Relaxed surfaces of NbSi2 (Fddd)

Miller indices refer to the conventional cell with roughly a = 8.3 Å, b = 4.8 Å, c = 8.8 Å. A slab's termination, or an adsorbate's site, needn't be the most stable one. Unless it was free, the lattice is the bulk crystal's, which may come from another functional.

A (311) slab (10 Nb and 20 Si atoms), relaxed in r2SCAN:
30
Lattice="4.9402 0 0 1.4509 7.5903 0 0 0 24.9737" pbc="T T F"
Si 3.901 3.186 7.497
Si 0.184 0.524 7.576
Nb 2.782 5.696 7.687
Si 2.612 0.321 7.96
Si 5.244 5.173 8.07
Nb 1.441 2.76 8.197
Si 1.573 6.733 9.724
Nb 3.922 1.606 9.85
Si 2.777 4.084 9.945
Si 5.241 3.834 10.317
Nb 4.054 6.279 10.434
Si 1.449 1.148 10.494
Si 2.746 2.633 12.107
Nb 1.61 5.105 12.21
Si 5.373 7.563 12.288
Si 2.9 7.32 12.686
Nb 5.213 2.188 12.763
Si 4.077 4.659 12.867
Nb 2.769 1.014 14.54
Si 5.374 6.144 14.479
Si 1.582 3.459 14.656
Si 4.045 3.209 15.029
Nb 2.901 5.687 15.124
Si 0.31 0.559 15.249
Nb 5.381 4.532 16.777
Si 1.579 2.12 16.904
Si 4.211 6.971 17.014
Nb 4.04 1.596 17.287
Si 1.698 6.769 17.398
Si 2.921 4.106 17.477

A (111) slab (8 Nb and 16 Si atoms), relaxed in r2SCAN:
24
Lattice="4.8806 0 0 1.1773 4.7978 0 0 0 29.6207" pbc="T T F"
Si 1.153 2.528 7.746
Si 2.517 0.62 8.338
Nb 3.69 2.928 8.777
Nb 0.088 0.075 9.567
Si 1.425 2.287 10.102
Si 3.844 4.278 10.94
Si 3.673 1.764 11.13
Si 1.198 3.757 12.064
Nb 1.363 1.152 12.479
Nb 3.786 3.098 13.39
Si 3.934 0.522 13.774
Si 1.483 2.478 14.71
Si 2.478 4.773 14.911
Si 3.73 1.931 15.847
Nb 5.055 4.153 16.231
Nb 1.42 1.301 17.142
Si 2.762 3.494 17.556
Si 3.991 0.69 18.491
Si 4.997 2.973 18.681
Si 1.359 0.166 19.518
Nb 2.696 2.378 20.053
Nb 5.151 4.323 20.844
Si 5.146 1.833 21.283
Si 2.808 4.722 21.875

A (001) slab (8 Nb and 16 Si atoms), relaxed in r2SCAN:
24
Lattice="4.7941 0 0 2.397 4.2514 0 0 0 29.8987" pbc="T T F"
Si 2.473 1.41 7.307
Si 4.718 2.841 7.307
Nb 0 0 7.426
Si 1.219 0.827 9.484
Si 5.972 3.425 9.484
Nb 3.596 2.126 9.595
Nb 2.397 0 11.714
Si 4.811 1.287 11.701
Si 2.38 2.964 11.701
Si 3.594 0.837 13.863
Nb 1.199 2.126 13.879
Si 3.597 3.414 13.863
Nb 0 0 16.02
Si 2.399 1.288 16.036
Si 4.792 2.963 16.036
Si 1.182 0.839 18.198
Nb 3.596 2.126 18.185
Si 6.009 3.413 18.198
Nb 2.397 0 20.304
Si 4.774 1.299 20.415
Si 2.418 2.952 20.415
Nb 1.199 2.126 22.473
Si 3.519 0.716 22.592
Si 3.672 3.536 22.592

A (101) slab (10 Nb and 20 Si atoms), relaxed in r2SCAN:
30
Lattice="4.7941 0 0 0 6.0608 0 0 0 28.7352" pbc="T T F"
Si 3.581 2.131 7.49
Si 2.411 5.162 7.49
Nb 1.2 3.007 8.392
Nb 4.792 6.038 8.392
Si 2.402 0.874 9.172
Si 3.591 3.904 9.172
Si 4.77 1.994 10.389
Si 1.223 5.024 10.389
Nb 2.397 2.922 11.357
Nb 3.595 5.952 11.357
Si 1.194 0.788 12.255
Si 0.005 3.818 12.255
Si 3.596 1.931 13.437
Si 2.396 4.961 13.437
Nb 1.195 2.837 14.368
Nb 0.004 5.868 14.368
Si 2.396 0.713 15.298
Si 3.596 3.744 15.298
Si 0.005 1.857 16.48
Si 1.194 4.887 16.48
Nb 2.397 2.753 17.378
Nb 3.595 5.783 17.378
Si 1.223 0.651 18.346
Si 4.77 3.681 18.346
Si 3.591 1.771 19.563
Si 2.402 4.801 19.563
Nb 1.2 2.667 20.343
Nb 4.792 5.698 20.343
Si 2.411 0.513 21.246
Si 3.581 3.544 21.246
